Relaxed structures from a DFT study of K on Zn's site in ZnO (P63mc)

They can include metastable forms and reference structures, such as a clean host or a free molecule. Learned potentials proposed many of the starting structures, and made any amorphous part.

A periodic cell (KO150Zn149, net moment 1 μB), relaxed in HSE06:
300
Lattice="16.2469 0 0 -8.1234 14.0702 0 0 0 15.663" pbc="T T T"
Zn -1.618 4.687 -0.001
Zn 4.866 4.687 -0.001
O -6.5 12.588 1.801
O -0.295 2.047 1.861
O 3.544 2.048 1.86
O 6.574 1.882 1.974
O 9.747 1.88 1.976
O 12.921 1.882 1.974
O -1.664 4.749 1.976
O 1.624 4.7 1.983
O 4.912 4.749 1.976
O 8.129 4.69 1.978
O 11.365 4.69 1.978
O -3.257 7.501 1.976
O 0.001 7.518 1.985
O 3.247 7.518 1.985
O 6.505 7.501 1.976
O 9.747 7.485 1.978
O -4.862 10.251 1.967
O -1.628 10.325 1.987
O 1.624 10.322 1.981
O 4.875 10.325 1.987
O 8.11 10.251 1.967
O -3.256 13.138 1.983
O 0.005 13.129 1.982
O 3.242 13.129 1.982
O 6.504 13.138 1.983
K 1.625 0.791 2.573
Zn 8.151 0.933 2.617
Zn 11.343 0.933 2.617
Zn 4.938 0.977 2.608
Zn 14.556 0.977 2.608
Zn 9.747 3.75 2.602
Zn -0.035 3.792 2.6
Zn 3.283 3.792 2.6
Zn 6.495 3.754 2.593
Zn 13 3.753 2.593
Zn -1.625 6.59 2.614
Zn 1.624 6.57 2.606
Zn 4.873 6.59 2.614
Zn 8.12 6.553 2.605
Zn 11.375 6.553 2.605
Zn -3.219 9.346 2.615
Zn 6.467 9.346 2.615
Zn 9.747 9.34 2.613
Zn 0.004 9.387 2.608
Zn 3.243 9.387 2.608
Zn -1.609 12.202 2.609
Zn 1.624 12.19 2.61
Zn 4.857 12.202 2.609
Zn -4.722 12.058 2.658
Zn 7.97 12.057 2.658
O 4.876 0.942 4.599
O 8.127 0.934 4.602
O 11.367 0.934 4.602
O 14.618 0.942 4.599
O -0.006 3.76 4.597
O 3.254 3.76 4.597
O 6.498 3.754 4.587
O 9.747 3.752 4.591
O 12.997 3.754 4.587
O -1.627 6.58 4.6
O 1.624 6.571 4.594
O 4.875 6.58 4.6
O 8.122 6.57 4.591
O 11.372 6.57 4.591
O -3.253 9.386 4.596
O -0.002 9.388 4.594
O 3.25 9.388 4.594
O 6.501 9.386 4.596
O 9.747 9.383 4.595
O -4.882 12.192 4.598
O -1.636 12.2 4.594
O 1.624 12.194 4.595
O 4.884 12.2 4.594
O 8.13 12.192 4.598
O 1.624 0.934 5.009
Zn 6.503 1.881 5.218
Zn 9.747 1.88 5.223
Zn 12.992 1.881 5.218
Zn -1.628 4.697 5.214
Zn 1.624 4.687 5.214
Zn 4.876 4.697 5.214
Zn 8.121 4.689 5.21
Zn 11.373 4.689 5.21
Zn -3.253 7.505 5.223
Zn 0.002 7.509 5.217
Zn 3.246 7.509 5.217
Zn 6.501 7.505 5.223
Zn 9.747 7.498 5.219
Zn -4.876 10.307 5.243
Zn -1.625 10.323 5.22
Zn 1.624 10.32 5.221
Zn 4.872 10.323 5.22
Zn 8.124 10.307 5.243
Zn -3.252 13.15 5.237
Zn -0.001 13.131 5.221
Zn 3.249 13.131 5.221
Zn 6.5 13.15 5.237
Zn -0.021 1.899 5.28
Zn 3.269 1.899 5.28
Zn -6.499 13.109 5.323
O 6.508 1.876 7.204
O 9.747 1.878 7.206
O 12.987 1.876 7.204
O -1.632 4.702 7.201
O 1.624 4.698 7.206
O 4.88 4.702 7.201
O 8.125 4.692 7.197
O 11.37 4.692 7.197
O -3.254 7.507 7.205
O -0.002 7.511 7.202
O 3.249 7.511 7.202
O 6.502 7.507 7.205
O 9.747 7.505 7.203
O -4.871 10.313 7.218
O -1.625 10.318 7.203
O 1.624 10.32 7.205
O 4.873 10.318 7.203
O 8.119 10.313 7.218
O -3.251 13.129 7.219
O 0.001 13.13 7.204
O 3.247 13.13 7.204
O 6.499 13.129 7.219
O -0.04 1.9 7.277
O 3.288 1.9 7.277
O -6.5 13.082 7.298
Zn 1.624 0.945 7.768
Zn 8.127 0.937 7.827
Zn 11.368 0.937 7.827
Zn -0.006 3.775 7.844
Zn 3.253 3.775 7.844
Zn 6.499 3.754 7.82
Zn 9.747 3.755 7.824
Zn 12.996 3.754 7.82
Zn -1.625 6.572 7.825
Zn 1.624 6.573 7.821
Zn 4.873 6.572 7.825
Zn 8.123 6.563 7.827
Zn 11.372 6.563 7.827
Zn -3.242 9.376 7.835
Zn 0.001 9.382 7.83
Zn 3.247 9.382 7.83
Zn 6.49 9.376 7.835
Zn 9.747 9.375 7.837
Zn -1.62 12.192 7.83
Zn 1.624 12.194 7.831
Zn 4.868 12.192 7.83
Zn 4.892 0.939 7.852
Zn 14.603 0.939 7.852
Zn -4.858 12.181 7.874
Zn 8.106 12.181 7.874
O 1.624 0.934 9.798
O 4.884 0.935 9.835
O 8.126 0.935 9.811
O 11.369 0.935 9.811
O 14.611 0.935 9.835
O -0.003 3.763 9.829
O 3.251 3.763 9.829
O 6.502 3.755 9.805
O 9.747 3.752 9.809
O 12.992 3.755 9.805
O -1.625 6.571 9.809
O 1.624 6.577 9.806
O 4.872 6.571 9.809
O 8.122 6.564 9.811
O 11.372 6.564 9.811
O -3.245 9.377 9.818
O 0.001 9.381 9.814
O 3.247 9.381 9.814
O 6.493 9.377 9.818
O 9.747 9.372 9.819
O -1.617 12.189 9.812
O 1.624 12.192 9.815
O 4.865 12.189 9.812
O -4.868 12.185 9.856
O 8.116 12.185 9.856
Zn 0.007 1.875 10.419
Zn 3.241 1.875 10.419
Zn 6.508 1.883 10.435
Zn 9.747 1.877 10.435
Zn 12.987 1.883 10.435
Zn -1.634 4.694 10.432
Zn 1.624 4.703 10.43
Zn 4.882 4.694 10.432
Zn 8.124 4.688 10.436
Zn 11.371 4.688 10.436
Zn -3.249 7.499 10.437
Zn 0 7.505 10.437
Zn 3.248 7.505 10.437
Zn 6.497 7.499 10.437
Zn 9.747 7.494 10.439
Zn -4.873 10.301 10.443
Zn -1.621 10.316 10.442
Zn 1.624 10.318 10.441
Zn 4.869 10.316 10.442
Zn 8.121 10.301 10.442
Zn -6.5 13.145 10.439
Zn -3.234 13.13 10.438
Zn 0.002 13.133 10.439
Zn 3.246 13.133 10.439
Zn 6.482 13.13 10.438
O 0.003 1.873 12.418
O 3.245 1.873 12.418
O 6.508 1.881 12.416
O 9.747 1.876 12.418
O 12.987 1.881 12.416
O -1.636 4.693 12.413
O 1.624 4.704 12.408
O 4.883 4.693 12.413
O 8.124 4.687 12.42
O 11.371 4.687 12.42
O -3.25 7.497 12.421
O 0 7.505 12.422
O 3.248 7.505 12.422
O 6.497 7.497 12.421
O 9.747 7.493 12.424
O -4.873 10.296 12.427
O -1.622 10.316 12.427
O 1.624 10.317 12.426
O 4.87 10.316 12.427
O 8.12 10.296 12.427
O -3.233 13.125 12.419
O 0.002 13.131 12.424
O 3.246 13.131 12.424
O 6.481 13.125 12.419
O -6.5 13.132 12.45
Zn 4.882 0.939 13.017
Zn 8.125 0.939 13.046
Zn 11.37 0.939 13.046
Zn 14.613 0.939 13.017
Zn 9.747 3.749 13.046
Zn -0.001 3.763 13.015
Zn 3.249 3.763 13.015
Zn 6.498 3.752 13.05
Zn 12.996 3.752 13.05
Zn -1.622 6.562 13.047
Zn 4.869 6.562 13.047
Zn 8.12 6.558 13.046
Zn 11.374 6.558 13.046
Zn -3.239 9.368 13.045
Zn 6.487 9.368 13.045
Zn 9.747 9.364 13.045
Zn -4.851 12.178 13
Zn 1.624 12.193 13.049
Zn 8.099 12.178 13
Zn 1.624 0.954 13.055
Zn 1.624 6.568 13.053
Zn 0.002 9.376 13.051
Zn 3.246 9.376 13.051
Zn -1.615 12.191 13.055
Zn 4.863 12.191 13.055
O 4.898 0.919 14.992
O 8.128 0.935 15.027
O 11.367 0.935 15.027
O 14.597 0.919 14.992
O 6.494 3.75 15.032
O 13.001 3.75 15.032
O 0.004 3.781 14.988
O 3.244 3.781 14.988
O 9.747 3.751 15.03
O -1.621 6.567 15.028
O 1.624 6.573 15.037
O 4.869 6.567 15.028
O 8.121 6.56 15.031
O 11.374 6.56 15.031
O -3.236 9.367 15.031
O 0.001 9.38 15.036
O 3.247 9.38 15.036
O 6.484 9.367 15.031
O 9.747 9.37 15.034
O -4.842 12.164 14.997
O -1.619 12.188 15.042
O 1.624 12.192 15.034
O 4.867 12.188 15.042
O 8.09 12.164 14.997
O 1.624 0.92 15.081
Zn -6.5 13.076 15.44
Zn -0.05 1.91 15.624
Zn 3.298 1.91 15.624
Zn -4.863 10.29 15.634
Zn 8.111 10.289 15.634
Zn -3.241 13.139 15.645
Zn 6.488 13.139 15.645
Zn 6.499 1.873 15.658
Zn 9.747 1.876 15.655
Zn 12.995 1.873 15.658
Zn 1.624 4.689 15.657
Zn 8.12 4.681 15.658
Zn 11.375 4.681 15.658
Zn -3.245 7.489 15.654
Zn -0.001 7.502 15.66
Zn 3.248 7.502 15.66
Zn 6.493 7.489 15.654
Zn 9.747 7.487 15.656
Zn -1.62 10.314 15.66
Zn 1.624 10.318 15.657
Zn 4.868 10.314 15.66
Zn 0.004 13.137 15.656
Zn 3.243 13.137 15.656

A periodic cell (KO150Zn149, charge -1), relaxed in HSE06:
300
Lattice="16.2469 0 0 -8.1234 14.0702 0 0 0 15.663" pbc="T T T"
Zn 6.493 1.871 0.001
Zn 13.003 1.871 0.001
Zn -1.618 4.688 0.001
Zn 4.866 4.688 0.001
Zn 8.121 4.689 0.001
Zn 11.375 4.689 0.001
Zn -3.251 7.504 -0.001
Zn -0.003 7.503 0.001
Zn 3.251 7.503 0.001
Zn 6.499 7.504 -0.001
Zn 9.748 7.507 0.001
Zn -4.873 10.325 0.001
Zn -1.628 10.317 0.001
Zn 4.876 10.317 0.001
Zn 8.121 10.325 0.001
Zn 0 13.135 0.002
Zn 3.249 13.135 0.002
O -0.345 2.075 1.832
O 3.594 2.075 1.832
O -6.499 12.733 1.832
O 6.584 1.882 1.978
O 9.748 1.88 1.981
O 12.911 1.882 1.978
O 1.624 4.693 1.985
O 8.131 4.695 1.984
O 11.364 4.695 1.984
O -1.674 4.761 1.978
O 4.922 4.761 1.978
O -3.253 7.502 1.981
O 0.005 7.514 1.989
O 3.243 7.514 1.989
O 6.501 7.502 1.981
O 9.748 7.494 1.984
O -4.837 10.241 1.978
O 8.085 10.24 1.978
O -1.614 10.318 1.989
O 1.624 10.318 1.983
O 4.862 10.318 1.989
O -3.248 13.131 1.985
O 0.005 13.122 1.989
O 3.243 13.122 1.989
O 6.496 13.131 1.985
Zn 8.153 0.925 2.619
Zn 11.343 0.925 2.619
Zn 4.938 0.957 2.593
Zn 14.557 0.957 2.593
Zn -0.05 3.799 2.593
Zn 3.298 3.799 2.593
Zn 6.497 3.751 2.592
Zn 9.748 3.751 2.604
Zn 12.998 3.751 2.592
Zn -1.629 6.598 2.619
Zn 1.624 6.562 2.608
Zn 4.877 6.598 2.619
Zn 8.122 6.566 2.604
Zn 11.373 6.566 2.605
Zn -3.224 9.361 2.619
Zn 0.006 9.384 2.613
Zn 3.242 9.384 2.613
Zn 6.472 9.361 2.619
Zn 9.748 9.382 2.592
Zn -4.859 12.128 2.592
Zn 8.107 12.128 2.592
Zn -1.628 12.196 2.608
Zn 1.624 12.186 2.613
Zn 4.877 12.196 2.608
K 1.625 0.937 2.659
O 4.878 0.942 4.593
O 8.13 0.932 4.606
O 11.365 0.932 4.606
O 14.617 0.942 4.593
O -0.006 3.754 4.593
O 3.255 3.754 4.593
O 6.499 3.752 4.59
O 9.748 3.751 4.595
O 12.997 3.752 4.59
O -1.624 6.576 4.606
O 1.624 6.564 4.599
O 4.872 6.576 4.606
O 8.122 6.567 4.595
O 11.373 6.567 4.595
O -3.241 9.376 4.606
O 0.003 9.382 4.6
O 3.246 9.382 4.6
O 6.489 9.376 4.606
O 9.748 9.38 4.59
O -4.876 12.188 4.593
O -1.627 12.195 4.599
O 1.624 12.191 4.601
O 4.875 12.195 4.599
O 8.124 12.188 4.593
O 1.624 0.938 5.122
Zn 6.502 1.876 5.214
Zn 9.748 1.88 5.226
Zn 12.993 1.876 5.214
Zn -1.628 4.694 5.214
Zn 1.624 4.678 5.214
Zn 4.876 4.693 5.214
Zn 8.121 4.689 5.211
Zn 11.374 4.689 5.211
Zn -3.253 7.502 5.225
Zn 0.003 7.505 5.221
Zn 3.245 7.505 5.221
Zn 6.501 7.502 5.225
Zn 9.748 7.506 5.211
Zn -4.873 10.315 5.214
Zn -1.623 10.321 5.222
Zn 1.624 10.318 5.227
Zn 4.871 10.321 5.222
Zn 8.121 10.314 5.214
Zn -3.261 13.138 5.213
Zn -0.002 13.129 5.222
Zn 3.25 13.129 5.222
Zn 6.509 13.139 5.213
Zn -0.038 1.898 5.297
Zn 3.286 1.898 5.297
Zn -6.499 13.089 5.297
O 6.513 1.877 7.203
O 9.748 1.88 7.21
O 12.982 1.877 7.203
O -1.633 4.703 7.203
O 1.624 4.697 7.207
O 4.881 4.703 7.203
O 8.125 4.692 7.2
O 11.37 4.692 7.2
O -3.253 7.503 7.21
O -0.001 7.509 7.208
O 3.249 7.509 7.208
O 6.501 7.502 7.21
O 9.748 7.502 7.2
O -4.867 10.305 7.203
O -1.621 10.316 7.208
O 1.624 10.318 7.212
O 4.869 10.316 7.208
O 8.116 10.305 7.203
O -3.244 13.129 7.207
O 0.004 13.13 7.208
O 3.244 13.13 7.208
O 6.492 13.129 7.207
O -0.058 1.91 7.291
O 3.306 1.91 7.291
O -6.499 13.066 7.291
Zn 1.624 0.938 7.713
Zn 8.129 0.936 7.829
Zn 11.367 0.936 7.829
Zn 6.499 3.753 7.821
Zn 9.748 3.756 7.827
Zn 12.996 3.753 7.821
Zn -1.626 6.572 7.829
Zn 1.624 6.571 7.826
Zn 4.875 6.572 7.829
Zn 8.126 6.565 7.828
Zn 11.37 6.565 7.828
Zn -3.245 9.376 7.829
Zn 0.001 9.381 7.836
Zn 3.248 9.381 7.836
Zn 6.494 9.376 7.829
Zn 9.748 9.379 7.821
Zn -1.621 12.192 7.826
Zn 1.624 12.193 7.836
Zn 4.869 12.192 7.826
Zn 4.9 0.93 7.852
Zn 14.596 0.93 7.852
Zn -0.007 3.779 7.852
Zn 3.255 3.779 7.852
Zn -4.855 12.175 7.852
Zn 8.103 12.175 7.852
O 1.624 0.938 9.764
O 4.889 0.934 9.834
O 8.128 0.936 9.814
O 11.367 0.936 9.814
O 14.606 0.934 9.834
O -0.005 3.767 9.834
O 3.253 3.767 9.834
O 6.504 3.756 9.806
O 9.748 3.753 9.814
O 12.991 3.756 9.806
O -1.625 6.572 9.814
O 1.624 6.578 9.81
O 4.874 6.572 9.814
O 8.124 6.566 9.814
O 11.372 6.566 9.814
O -3.245 9.377 9.814
O 0.001 9.381 9.82
O 3.247 9.381 9.82
O 6.494 9.377 9.814
O 9.748 9.373 9.806
O -4.863 12.183 9.834
O -1.615 12.188 9.81
O 1.624 12.193 9.82
O 4.863 12.188 9.81
O 8.112 12.183 9.834
Zn 0.013 1.868 10.405
Zn 3.235 1.868 10.405
Zn 6.507 1.883 10.438
Zn 9.748 1.878 10.441
Zn 12.988 1.883 10.438
Zn -1.636 4.695 10.438
Zn 1.624 4.703 10.436
Zn 4.884 4.695 10.438
Zn 8.124 4.691 10.441
Zn 11.371 4.691 10.441
Zn -3.251 7.504 10.441
Zn -0.001 7.505 10.444
Zn 3.249 7.505 10.444
Zn 6.499 7.503 10.441
Zn 9.748 7.503 10.441
Zn -4.876 10.307 10.438
Zn -1.625 10.318 10.444
Zn 1.624 10.318 10.447
Zn 4.873 10.318 10.444
Zn 8.124 10.307 10.438
Zn -6.499 13.148 10.406
Zn -3.239 13.126 10.435
Zn 0 13.133 10.444
Zn 3.248 13.133 10.444
Zn 6.487 13.126 10.435
O 0.003 1.874 12.403
O 3.245 1.874 12.403
O 6.51 1.884 12.417
O 9.748 1.877 12.424
O 12.985 1.884 12.417
O -1.638 4.696 12.417
O 1.624 4.706 12.41
O 4.886 4.696 12.417
O 8.125 4.691 12.424
O 11.37 4.691 12.424
O -3.251 7.504 12.423
O 0 7.506 12.427
O 3.249 7.506 12.427
O 6.499 7.504 12.423
O 9.748 7.501 12.424
O -4.875 10.304 12.417
O -1.623 10.317 12.427
O 1.624 10.318 12.431
O 4.872 10.317 12.427
O 8.124 10.304 12.417
O -6.499 13.137 12.403
O -3.236 13.124 12.41
O 0.001 13.131 12.427
O 3.247 13.131 12.427
O 6.484 13.124 12.41
Zn 4.878 0.936 13.013
Zn 14.618 0.936 13.013
Zn -0.001 3.756 13.013
Zn 3.249 3.756 13.013
Zn -4.871 12.192 13.013
Zn 8.119 12.192 13.013
Zn 1.624 0.938 13.055
Zn 8.123 0.938 13.053
Zn 11.372 0.938 13.053
Zn 6.5 3.753 13.056
Zn 9.748 3.752 13.052
Zn 12.995 3.753 13.056
Zn -1.626 6.566 13.053
Zn 1.624 6.567 13.06
Zn 4.874 6.566 13.053
Zn 8.123 6.566 13.052
Zn 11.372 6.566 13.052
Zn -3.25 9.38 13.053
Zn -0.002 9.379 13.056
Zn 3.25 9.379 13.056
Zn 6.498 9.38 13.053
Zn 9.748 9.378 13.056
Zn -1.624 12.193 13.06
Zn 1.624 12.196 13.056
Zn 4.872 12.194 13.06
O 1.624 0.938 15.05
O 4.904 0.919 14.983
O 8.129 0.935 15.032
O 11.366 0.935 15.032
O 14.591 0.919 14.983
O 0.001 3.788 14.983
O 3.248 3.788 14.983
O 6.498 3.752 15.036
O 9.748 3.753 15.035
O 12.997 3.752 15.036
O -1.626 6.573 15.032
O 1.624 6.575 15.042
O 4.874 6.573 15.032
O 8.124 6.566 15.035
O 11.371 6.566 15.035
O -3.244 9.376 15.032
O 0 9.381 15.039
O 3.248 9.381 15.039
O 6.493 9.376 15.032
O 9.748 9.38 15.036
O -4.843 12.177 14.983
O -1.617 12.19 15.042
O 1.624 12.194 15.039
O 4.866 12.19 15.042
O 8.091 12.177 14.983
Zn -0.038 1.898 15.612
Zn 3.286 1.897 15.612
Zn -6.499 13.089 15.611
Zn 9.748 1.877 15.661
Zn 1.624 4.683 15.654
Zn 1.624 10.318 15.66
Zn -3.256 13.136 15.654
Zn 6.504 13.136 15.654

A periodic cell (KO150Zn149, net moment 1 μB), relaxed in DD-r2SCAN (23.1% exact exchange):
300
Lattice="16.1289 0 0 -8.0644 13.968 0 0 0 15.5288" pbc="T T T"
Zn -1.604 4.653 -0.001
Zn 4.828 4.653 -0.001
O -0.292 2.033 1.846
O 3.517 2.033 1.846
O -6.452 12.481 1.778
O 6.526 1.868 1.958
O 9.677 1.867 1.96
O 12.828 1.868 1.958
O -1.649 4.715 1.962
O 1.612 4.67 1.967
O 4.873 4.715 1.962
O 8.069 4.655 1.963
O 11.284 4.655 1.963
O -3.233 7.444 1.96
O 6.457 7.444 1.96
O 9.677 7.429 1.964
O 0.001 7.467 1.969
O 3.223 7.467 1.969
O -4.826 10.173 1.951
O 1.612 10.249 1.965
O 8.05 10.173 1.951
O -1.617 10.253 1.973
O 4.841 10.253 1.973
O -3.234 13.045 1.966
O 0.006 13.035 1.967
O 3.219 13.035 1.967
O 6.458 13.045 1.966
K 1.612 0.765 2.551
Zn 8.093 0.927 2.595
Zn 11.26 0.927 2.595
Zn 4.903 0.97 2.587
Zn 14.45 0.97 2.587
Zn 6.445 3.726 2.569
Zn 9.677 3.723 2.579
Zn 12.908 3.726 2.569
Zn -0.031 3.767 2.579
Zn 3.255 3.767 2.579
Zn -1.612 6.543 2.592
Zn 1.612 6.526 2.583
Zn 4.836 6.543 2.592
Zn 8.061 6.505 2.582
Zn 11.293 6.505 2.582
Zn -3.196 9.276 2.591
Zn 0.004 9.322 2.585
Zn 3.221 9.322 2.585
Zn 6.42 9.276 2.591
Zn 9.677 9.272 2.59
Zn -4.677 11.964 2.638
Zn 7.901 11.964 2.638
Zn -1.597 12.117 2.585
Zn 1.612 12.103 2.587
Zn 4.821 12.117 2.585
O 6.45 3.728 4.548
O 12.903 3.728 4.548
O 4.841 0.936 4.562
O 8.068 0.929 4.565
O 11.285 0.929 4.565
O 14.512 0.936 4.562
O -0.006 3.736 4.56
O 3.23 3.736 4.56
O 9.677 3.726 4.553
O -1.616 6.535 4.562
O 1.612 6.526 4.556
O 4.84 6.535 4.562
O 8.063 6.524 4.554
O 11.29 6.524 4.554
O -3.23 9.321 4.558
O -0.003 9.323 4.555
O 3.227 9.323 4.555
O 6.455 9.321 4.558
O 9.677 9.317 4.558
O -4.848 12.105 4.561
O -1.626 12.114 4.556
O 1.612 12.108 4.557
O 4.851 12.114 4.556
O 8.072 12.105 4.561
O 1.612 0.928 4.979
Zn -0.023 1.89 5.234
Zn 3.248 1.89 5.234
Zn 6.456 1.87 5.173
Zn 9.677 1.868 5.178
Zn 12.897 1.87 5.173
Zn -1.617 4.666 5.168
Zn 1.612 4.656 5.17
Zn 4.842 4.666 5.168
Zn 8.062 4.656 5.164
Zn 11.291 4.656 5.164
Zn 9.677 7.445 5.174
Zn -3.23 7.453 5.178
Zn 0.002 7.457 5.172
Zn 3.222 7.457 5.172
Zn 6.454 7.453 5.178
Zn -4.841 10.233 5.2
Zn 1.612 10.247 5.176
Zn 8.065 10.233 5.2
Zn -1.614 10.251 5.175
Zn 4.838 10.251 5.175
Zn -0.002 13.037 5.175
Zn 3.227 13.037 5.175
Zn -3.23 13.056 5.195
Zn 6.454 13.056 5.195
Zn -6.452 13.012 5.282
O 6.461 1.864 7.143
O 9.677 1.866 7.146
O 12.892 1.864 7.143
O -1.621 4.67 7.14
O 1.612 4.667 7.146
O 4.845 4.67 7.14
O 8.066 4.66 7.135
O 11.287 4.66 7.135
O -3.231 7.455 7.145
O -0.002 7.46 7.141
O 3.226 7.46 7.141
O 6.455 7.455 7.145
O 9.677 7.452 7.142
O -1.613 10.245 7.143
O 1.612 10.247 7.145
O 4.838 10.245 7.143
O 0.001 13.036 7.144
O 3.224 13.036 7.144
O -0.042 1.89 7.217
O 3.266 1.89 7.217
O -4.836 10.24 7.16
O 8.06 10.24 7.16
O -6.452 12.986 7.242
O -3.228 13.035 7.161
O 6.452 13.035 7.161
Zn 1.612 0.941 7.694
Zn 4.857 0.933 7.785
Zn 8.069 0.931 7.759
Zn 11.285 0.931 7.759
Zn 14.496 0.933 7.785
Zn 6.452 3.729 7.751
Zn 9.677 3.729 7.756
Zn 12.902 3.729 7.751
Zn -0.006 3.752 7.776
Zn 3.23 3.752 7.776
Zn -1.613 6.527 7.757
Zn 1.612 6.529 7.754
Zn 4.838 6.527 7.757
Zn 8.064 6.517 7.759
Zn 11.289 6.517 7.759
Zn -3.218 9.31 7.769
Zn 0.001 9.317 7.764
Zn 3.224 9.317 7.764
Zn 6.443 9.31 7.769
Zn 9.677 9.308 7.77
Zn -4.822 12.094 7.812
Zn -1.607 12.105 7.763
Zn 1.612 12.107 7.764
Zn 4.832 12.105 7.763
Zn 8.046 12.094 7.812
O 1.612 0.928 9.711
O 8.067 0.929 9.728
O 11.286 0.929 9.729
O -0.004 3.738 9.746
O 3.228 3.738 9.746
O 6.456 3.729 9.72
O 9.677 3.726 9.726
O 12.898 3.729 9.72
O -1.613 6.525 9.726
O 1.612 6.532 9.722
O 4.837 6.525 9.726
O 8.063 6.518 9.729
O 11.29 6.518 9.729
O -3.221 9.31 9.736
O 0.001 9.315 9.732
O 3.224 9.315 9.732
O 6.445 9.31 9.736
O 9.677 9.304 9.737
O -1.605 12.101 9.73
O 1.612 12.105 9.733
O 4.829 12.101 9.73
O 4.849 0.93 9.753
O 14.504 0.93 9.753
O -4.833 12.098 9.778
O 8.057 12.098 9.778
Zn 0.007 1.863 10.325
Zn 3.217 1.863 10.325
Zn 6.462 1.872 10.345
Zn 9.677 1.865 10.345
Zn 12.892 1.872 10.345
Zn -1.623 4.662 10.341
Zn 1.612 4.671 10.338
Zn 4.847 4.662 10.341
Zn 8.065 4.655 10.346
Zn 11.288 4.655 10.346
Zn -3.225 7.445 10.348
Zn 6.45 7.445 10.348
Zn 9.677 7.439 10.35
Zn 0 7.452 10.348
Zn 3.225 7.452 10.348
Zn -3.209 13.037 10.349
Zn 6.434 13.037 10.349
Zn -4.838 10.226 10.354
Zn -1.609 10.243 10.354
Zn 1.612 10.244 10.352
Zn 4.834 10.243 10.354
Zn 8.062 10.226 10.354
Zn 0.003 13.039 10.35
Zn 3.222 13.039 10.35
Zn -6.452 13.053 10.352
O 0.004 1.861 12.309
O 3.221 1.861 12.309
O 6.461 1.87 12.31
O 9.677 1.863 12.313
O 12.892 1.87 12.31
O -1.625 4.66 12.307
O 1.612 4.672 12.301
O 4.849 4.66 12.307
O 8.065 4.653 12.315
O 11.288 4.653 12.315
O -3.226 7.443 12.316
O 6.45 7.442 12.316
O 9.677 7.438 12.319
O 0 7.452 12.317
O 3.225 7.452 12.317
O -4.837 10.22 12.323
O -1.61 10.243 12.323
O 1.612 10.244 12.322
O 4.834 10.243 12.323
O 8.061 10.22 12.323
O -6.452 13.038 12.35
O -3.208 13.031 12.314
O 0.002 13.037 12.32
O 3.222 13.037 12.32
O 6.433 13.031 12.314
Zn 4.846 0.935 12.902
Zn 8.066 0.934 12.934
Zn 11.288 0.934 12.934
Zn 14.507 0.935 12.902
Zn 1.612 0.951 12.941
Zn -0.001 3.737 12.9
Zn 3.225 3.737 12.9
Zn 6.451 3.726 12.938
Zn 9.677 3.723 12.934
Zn 12.902 3.726 12.938
Zn -1.609 6.515 12.935
Zn 1.612 6.521 12.941
Zn 4.833 6.515 12.935
Zn 8.061 6.511 12.934
Zn 11.292 6.511 12.934
Zn -3.214 9.299 12.934
Zn 0.002 9.309 12.939
Zn 3.222 9.309 12.939
Zn 6.439 9.299 12.934
Zn 9.677 9.295 12.935
Zn -4.814 12.089 12.886
Zn -1.602 12.103 12.945
Zn 1.612 12.106 12.937
Zn 4.827 12.103 12.945
Zn 8.038 12.089 12.886
O 4.86 0.914 14.863
O 8.068 0.93 14.9
O 11.285 0.93 14.9
O 14.493 0.914 14.863
O 6.445 3.723 14.906
O 9.677 3.725 14.903
O 12.908 3.723 14.906
O 0.005 3.755 14.858
O 3.219 3.755 14.858
O -1.608 6.519 14.901
O 1.612 6.527 14.91
O 4.832 6.519 14.901
O 8.062 6.512 14.904
O 11.291 6.512 14.904
O -3.211 9.298 14.904
O 0.001 9.313 14.91
O 3.223 9.313 14.91
O 6.436 9.298 14.904
O 9.677 9.301 14.908
O -4.804 12.074 14.869
O -1.607 12.101 14.916
O 1.612 12.105 14.908
O 4.831 12.101 14.916
O 8.029 12.074 14.869
O 1.612 0.915 14.952
Zn -6.452 12.982 15.289
Zn -0.046 1.897 15.488
Zn 3.271 1.897 15.487
Zn 6.45 1.86 15.523
Zn 9.677 1.864 15.521
Zn 12.903 1.86 15.523
Zn 8.06 4.647 15.524
Zn 11.293 4.647 15.524
Zn 1.612 4.656 15.521
Zn -3.221 7.433 15.519
Zn -0.001 7.448 15.526
Zn 3.225 7.448 15.526
Zn 6.445 7.433 15.519
Zn 9.677 7.432 15.522
Zn -4.827 10.213 15.501
Zn -1.609 10.24 15.526
Zn 1.612 10.244 15.522
Zn 4.833 10.24 15.526
Zn 8.051 10.213 15.501
Zn -3.218 13.045 15.509
Zn 0.005 13.043 15.522
Zn 3.22 13.043 15.522
Zn 6.442 13.045 15.509
